Relaxed structures: R-3m NaInS2(10-14) on F-43m BAs(110)

3 cells of NaInS2(10-14) on 6 of BAs(110), with [20-2-1] along [1-1-1]; the film is strained by +4.8% and +2.5% in the plane and −1.9% along its normal. The learned potential PET-MAD placed the film on the substrate, for up to three pairs of terminations. DFT then relaxed up to 6 Å on each side of the interface, with the rest of the substrate held and the rest of the film rigid, and the same atoms of each slab alone.

The interface (84 As, 84 B, 21 In, 21 Na and 42 S atoms), relaxed in r2SCAN+rVV10:
252
Lattice="6.7606 4.7805 0 -6.7606 9.5609 0 0 0 56" pbc="T T F"
As -0.004 1.116 7.504
As -3.384 5.897 7.504
As -0.004 5.897 7.504
As 3.377 5.897 7.504
As -3.384 10.677 7.504
As -0.004 10.677 7.504
B 1.687 2.119 8.03
B -1.693 6.899 8.03
B 1.687 6.899 8.03
B 5.068 6.899 8.03
B -1.693 11.68 8.03
B 1.687 11.68 8.03
As -1.69 3.611 9.345
As 1.69 3.611 9.345
As 5.07 3.611 9.345
B -0.001 4.776 9.33
B 3.379 4.776 9.33
As -5.071 8.392 9.345
As -1.69 8.392 9.345
As 1.69 8.392 9.345
B -3.381 9.556 9.33
B -0.001 9.556 9.33
B 3.379 9.556 9.33
B -0.001 14.337 9.33
As 0.003 1.188 11.031
B 1.693 2.383 11.048
As -3.378 5.969 11.031
As 0.003 5.969 11.031
As 3.383 5.969 11.031
B -1.688 7.164 11.048
B 1.693 7.164 11.048
B 5.073 7.164 11.048
As -3.378 10.749 11.031
As 0.003 10.749 11.031
B -1.688 11.944 11.048
B 1.693 11.944 11.048
B 0 0 12.723
As -1.69 3.585 12.723
As 1.69 3.585 12.723
As 5.07 3.585 12.723
B -3.38 4.78 12.723
B 0 4.781 12.723
B 3.38 4.78 12.723
As -5.07 8.366 12.723
As -1.69 8.366 12.723
As 1.69 8.366 12.723
B -3.38 9.561 12.723
B 0 9.561 12.723
As 0 1.195 14.413
B -1.69 2.39 14.413
B 1.69 2.39 14.413
As -3.38 5.976 14.413
As 0 5.976 14.413
As 3.38 5.976 14.413
B -5.07 7.171 14.413
B -1.69 7.171 14.413
B 1.69 7.171 14.413
As -3.38 10.756 14.413
As 0 10.756 14.413
B -1.69 11.951 14.413
B 0 0 16.104
As -1.69 3.585 16.104
As 1.69 3.585 16.104
As 5.07 3.585 16.104
B -3.38 4.78 16.104
B 0 4.781 16.104
B 3.38 4.78 16.104
As -5.07 8.366 16.104
As -1.69 8.366 16.104
As 1.69 8.366 16.104
B -3.38 9.561 16.104
B 0 9.561 16.104
As 0 1.195 17.794
B -1.69 2.39 17.794
B 1.69 2.39 17.794
As -3.38 5.976 17.794
As 0 5.976 17.794
As 3.38 5.976 17.794
B -5.07 7.171 17.794
B -1.69 7.171 17.794
B 1.69 7.171 17.794
As -3.38 10.756 17.794
As 0 10.756 17.794
B -1.69 11.951 17.794
B 0 0 19.484
As -1.69 3.585 19.484
As 1.69 3.585 19.484
As 5.07 3.585 19.484
B -3.38 4.78 19.484
B 0 4.781 19.484
B 3.38 4.78 19.484
As -5.07 8.366 19.484
As -1.69 8.366 19.484
As 1.69 8.366 19.484
B -3.38 9.561 19.484
B 0 9.561 19.484
As 0 1.195 21.174
B -1.69 2.39 21.174
B 1.69 2.39 21.174
As -3.38 5.976 21.174
As 0 5.976 21.174
As 3.38 5.976 21.174
B -5.07 7.171 21.174
B -1.69 7.171 21.174
B 1.69 7.171 21.174
As -3.38 10.756 21.174
As 0 10.756 21.174
B -1.69 11.951 21.174
B 0 0 22.864
As -1.69 3.585 22.864
As 1.69 3.585 22.864
As 5.07 3.585 22.864
B -3.38 4.78 22.864
B 0 4.781 22.864
B 3.38 4.78 22.864
As -5.07 8.366 22.864
As -1.69 8.366 22.864
As 1.69 8.366 22.864
B -3.38 9.561 22.864
B 0 9.561 22.864
As 0 1.195 24.554
B -1.69 2.39 24.554
B 1.69 2.39 24.554
As -3.38 5.976 24.554
As 0 5.976 24.554
As 3.38 5.976 24.554
B -5.07 7.171 24.554
B -1.69 7.171 24.554
B 1.69 7.171 24.554
As -3.38 10.756 24.554
As 0 10.756 24.554
B -1.69 11.951 24.554
As -1.702 3.596 26.227
As 1.674 3.598 26.209
As 5.077 3.593 26.229
B 3.367 4.764 26.215
B -3.358 9.526 26.212
B 0.009 9.548 26.233
B -6.756 9.558 26.245
B -0.014 4.789 26.26
As -1.671 8.337 26.259
As -5.066 8.364 26.257
As 1.685 8.355 26.261
B 3.367 9.57 26.288
B 1.674 2.376 27.831
As -3.373 10.82 27.844
As -0.021 1.224 27.902
As 3.37 6.009 27.895
B -1.683 7.116 27.939
B 1.654 7.153 27.94
B 5.054 7.171 27.859
B -1.675 11.986 27.919
As 0.001 5.903 28.039
B -5.049 7.18 27.981
As 0.007 10.793 27.95
As -3.374 5.965 28.058
B 3.393 4.525 29.23
B -3.342 9.429 29.245
B 0.045 9.295 29.278
As -1.732 3.382 29.624
As 1.734 3.44 29.585
As -5.133 8.554 29.614
B -0.085 0.163 29.673
B -0.027 4.544 29.655
B -3.298 4.712 29.727
As 1.726 8.289 29.736
As -1.714 8.352 29.667
As -1.677 13.124 29.683
S -0.174 1.038 31.38
S -2.981 5.205 31.643
S -5.109 7.763 31.694
In -0.085 5.148 31.889
In 2.095 1.97 31.971
Na 3.39 7.064 31.961
Na 0.829 10.046 32.182
In -2.576 7.741 32.266
S -2.391 10.437 32.298
Na -1.365 13.087 32.444
S 2.524 4.435 32.514
S -0.01 7.562 32.574
S -0.455 4.653 34.572
S 1.789 1.567 34.696
S -2.809 7.816 34.836
Na -1.12 1.783 34.915
Na -3.409 4.949 34.853
Na -5.652 8.228 34.917
In -2.375 10.536 34.923
In 2.178 4.219 34.97
In -0.05 7.337 35.016
S 0.281 10.082 35.018
S 4.885 3.664 35.071
S 2.627 6.912 35.053
S 2.23 4.211 37.524
S -0.024 7.398 37.524
S -2.277 10.585 37.524
Na 1.49 1.316 37.611
In 4.87 3.71 37.612
Na -0.763 4.503 37.611
In 2.616 6.897 37.612
Na -3.017 7.69 37.611
In 0.363 10.084 37.612
S 5.259 6.391 37.7
S 3.006 9.578 37.7
S 0.752 12.765 37.7
S 4.926 3.727 40.211
S 2.673 6.914 40.211
S 0.419 10.101 40.211
Na 1.933 4.019 40.298
In 5.313 6.413 40.299
Na -0.32 7.206 40.298
In 3.059 9.6 40.299
Na -2.574 10.393 40.298
In 0.806 12.787 40.299
S 1.195 1.127 40.387
S -1.058 4.314 40.387
S -3.312 7.501 40.387
S 5.369 6.431 42.898
S 3.116 9.618 42.898
S 0.862 12.805 42.898
In 1.249 1.149 42.986
Na 4.63 3.536 42.985
In -1.005 4.336 42.986
Na 2.376 6.723 42.985
In -3.258 7.523 42.986
Na 0.123 9.91 42.985
S 1.638 3.831 43.074
S -0.615 7.018 43.074
S -2.869 10.205 43.074
S 1.295 1.188 45.614
S 4.32 3.334 45.649
S -0.958 4.375 45.614
S 2.066 6.521 45.649
S -3.212 7.562 45.614
S -0.187 9.708 45.649
In 1.669 3.846 45.691
Na 5.065 6.248 45.721
In -0.585 7.033 45.691
Na 2.812 9.435 45.721
In -2.838 10.22 45.691
Na 0.558 12.622 45.721
In 4.477 3.449 48.155
In 2.223 6.636 48.155
In -0.03 9.823 48.155
S 1.811 3.944 48.305
S -0.442 7.131 48.305
S -2.696 10.318 48.305
Na 0.984 0.975 48.42
Na -1.27 4.162 48.42
Na -3.524 7.349 48.42
S 4.703 6.003 48.564
S 2.45 9.19 48.564
S 0.196 12.377 48.564

The strained slab of R-3m NaInS2(10-14) alone (21 In, 21 Na and 42 S atoms), relaxed in r2SCAN+rVV10:
84
Lattice="6.7606 4.7805 0 -6.7606 9.5609 0 0 0 30.24" pbc="T T F"
S -0.848 2.066 6.854
S -3.101 5.253 6.854
S -5.355 8.44 6.854
Na 5.122 3.905 6.999
Na 2.868 7.093 6.999
Na 0.615 10.28 6.999
S 2.046 4.126 7.115
S -0.208 7.313 7.115
S -2.461 10.5 7.115
In 1.632 1.433 7.264
In -0.622 4.619 7.264
In -2.875 7.806 7.264
Na -1.209 1.82 9.697
In 2.187 4.223 9.728
Na -3.463 5.007 9.697
In -0.066 7.41 9.728
Na -5.716 8.194 9.697
In -2.32 10.597 9.728
S 1.79 1.548 9.769
S 4.814 3.695 9.806
S -0.464 4.735 9.769
S 2.561 6.882 9.806
S -2.717 7.922 9.769
S 0.307 10.069 9.806
S 2.219 4.238 12.345
S -0.035 7.425 12.345
S -2.289 10.612 12.345
Na 1.479 1.343 12.433
In 4.858 3.737 12.433
Na -0.774 4.53 12.433
In 2.605 6.924 12.433
Na -3.028 7.717 12.433
In 0.351 10.111 12.433
S 5.248 6.418 12.522
S 2.994 9.605 12.522
S 0.741 12.792 12.522
S 4.915 3.754 15.032
S 2.662 6.941 15.032
S 0.408 10.128 15.032
Na 1.922 4.046 15.12
In 5.301 6.44 15.12
Na -0.331 7.233 15.12
In 3.048 9.627 15.12
Na -2.585 10.42 15.12
In 0.794 12.814 15.12
S 1.184 1.154 15.209
S -1.07 4.341 15.209
S -3.323 7.528 15.209
S 5.358 6.458 17.719
S 3.105 9.645 17.719
S 0.851 12.832 17.719
In 1.237 1.176 17.807
Na 4.619 3.563 17.807
In -1.016 4.363 17.807
Na 2.365 6.75 17.807
In -3.27 7.55 17.807
Na 0.112 9.937 17.807
S 1.627 3.858 17.896
S -0.627 7.045 17.896
S -2.88 10.232 17.896
S 1.284 1.215 20.436
S -0.969 4.402 20.436
S -3.223 7.589 20.436
S 4.309 3.361 20.471
In 1.657 3.873 20.512
Na 5.054 6.275 20.543
S 2.055 6.548 20.471
In -0.596 7.06 20.512
Na 2.801 9.462 20.543
S -0.198 9.735 20.471
In -2.85 10.247 20.512
Na 0.547 12.649 20.543
In 4.465 3.476 22.977
In 2.212 6.663 22.977
In -0.042 9.85 22.977
S 1.8 3.97 23.126
S -0.454 7.158 23.126
S -2.707 10.345 23.126
Na 0.972 1.002 23.241
Na -1.281 4.189 23.241
Na -3.535 7.376 23.241
S 4.692 6.03 23.386
S 2.438 9.217 23.386
S 0.185 12.404 23.386
